Relaxed structures: ScV2N2Br

Films of ScV2N2Br with (11-20) faces were cut to different thicknesses. Each has the bulk's composition, and bare surfaces. Indices refer to the conventional cell of the ordered crystal (P-6m2). The in-plane lattice was held at the bulk's, and all atoms relaxed.

The (11-20) surface of ScV2N2Br (P-6m2), 4.7 Å film, relaxed in PBE (Quantum ESPRESSO):
18
Lattice="9.3734 0 0 0 5.3999 0 0 0 16.121" pbc="T T F"
Br 0 0.582 5.43
Sc 4.687 3.069 6.57
N 3.214 4.622 6.631
N 6.159 4.622 6.631
V 2.05 0.69 6.992
V 7.323 0.69 6.992
Sc 4.687 0.234 8.061
N 3.258 1.95 8.061
N 6.115 1.95 8.061
Br 0 2.995 8.061
V 2.41 3.759 8.061
V 6.963 3.759 8.061
V 2.05 0.69 9.129
V 7.323 0.69 9.129
N 3.214 4.622 9.49
N 6.159 4.622 9.49
Sc 4.687 3.069 9.551
Br 0 0.582 10.691

The (11-20) surface of ScV2N2Br (P-6m2), 6.2 Å film, relaxed in PBE (Quantum ESPRESSO):
24
Lattice="9.3734 0 0 0 5.3999 0 0 0 17.6816" pbc="T T F"
Br 0 1.288 5.523
Sc 4.687 2.94 6.598
N 3.204 4.522 6.716
N 6.169 4.522 6.716
V 2.009 0.421 7.041
V 7.364 0.421 7.041
Br 0 4.039 7.569
N 3.255 1.799 7.876
N 6.118 1.799 7.876
Sc 4.687 0.055 7.997
V 2.355 3.497 8.265
V 7.019 3.497 8.265
V 2.355 0.797 9.416
V 7.019 0.797 9.416
Sc 4.687 2.755 9.685
N 3.255 4.499 9.805
N 6.118 4.499 9.805
Br 0 1.339 10.112
V 2.009 3.121 10.641
V 7.364 3.121 10.641
N 3.204 1.822 10.965
N 6.169 1.822 10.965
Sc 4.687 0.24 11.083
Br 0 3.988 12.159

The (11-20) surface of ScV2N2Br (P-6m2), 7.8 Å film, relaxed in PBE (Quantum ESPRESSO):
30
Lattice="9.3734 0 0 0 5.3999 0 0 0 19.2421" pbc="T T F"
Br 0 1.199 5.47
Sc 4.687 2.933 6.579
N 3.187 4.512 6.683
N 6.187 4.512 6.683
V 1.995 0.427 7.056
V 7.378 0.427 7.056
Br 0 3.94 7.474
N 3.203 1.763 7.921
N 6.17 1.763 7.921
Sc 4.687 0.057 8.014
V 2.416 3.582 8.205
V 6.958 3.582 8.205
V 2.384 0.837 9.621
V 6.989 0.837 9.621
Br 0 1.298 9.621
Sc 4.687 2.634 9.621
N 3.338 4.501 9.621
N 6.035 4.501 9.621
V 2.416 3.582 11.037
V 6.958 3.582 11.037
Sc 4.687 0.057 11.228
N 3.203 1.763 11.321
N 6.17 1.763 11.321
Br 0 3.94 11.768
V 1.995 0.427 12.186
V 7.378 0.427 12.186
N 3.187 4.512 12.559
N 6.187 4.512 12.559
Sc 4.687 2.933 12.663
Br 0 1.199 13.772

The (11-20) surface of ScV2N2Br (P-6m2), 9.4 Å film, relaxed in PBE (Quantum ESPRESSO):
36
Lattice="9.3734 0 0 0 5.3999 0 0 0 20.8026" pbc="T T F"
Br 0 1.181 5.428
Sc 4.687 2.955 6.61
N 3.197 4.513 6.716
N 6.176 4.513 6.716
V 1.952 0.41 7.121
V 7.421 0.41 7.121
Br 0 3.912 7.346
Sc 4.687 0.084 7.99
N 3.207 1.789 7.958
N 6.166 1.789 7.958
V 2.388 3.608 8.217
V 6.985 3.608 8.217
Br 0 1.336 9.369
V 2.391 0.76 9.549
V 6.982 0.76 9.549
Sc 4.687 2.657 9.617
N 3.293 4.458 9.692
N 6.081 4.458 9.692
N 3.293 1.758 11.111
N 6.081 1.758 11.111
Sc 4.687 5.357 11.185
V 2.391 3.46 11.253
V 6.982 3.46 11.253
Br 0 4.036 11.434
V 2.388 0.908 12.585
V 6.985 0.908 12.585
Sc 4.687 2.784 12.813
N 3.207 4.489 12.845
N 6.166 4.489 12.845
Br 0 1.212 13.457
V 1.952 3.11 13.682
V 7.421 3.11 13.682
N 3.197 1.813 14.086
N 6.176 1.813 14.086
Sc 4.687 0.255 14.193
Br 0 3.88 15.375
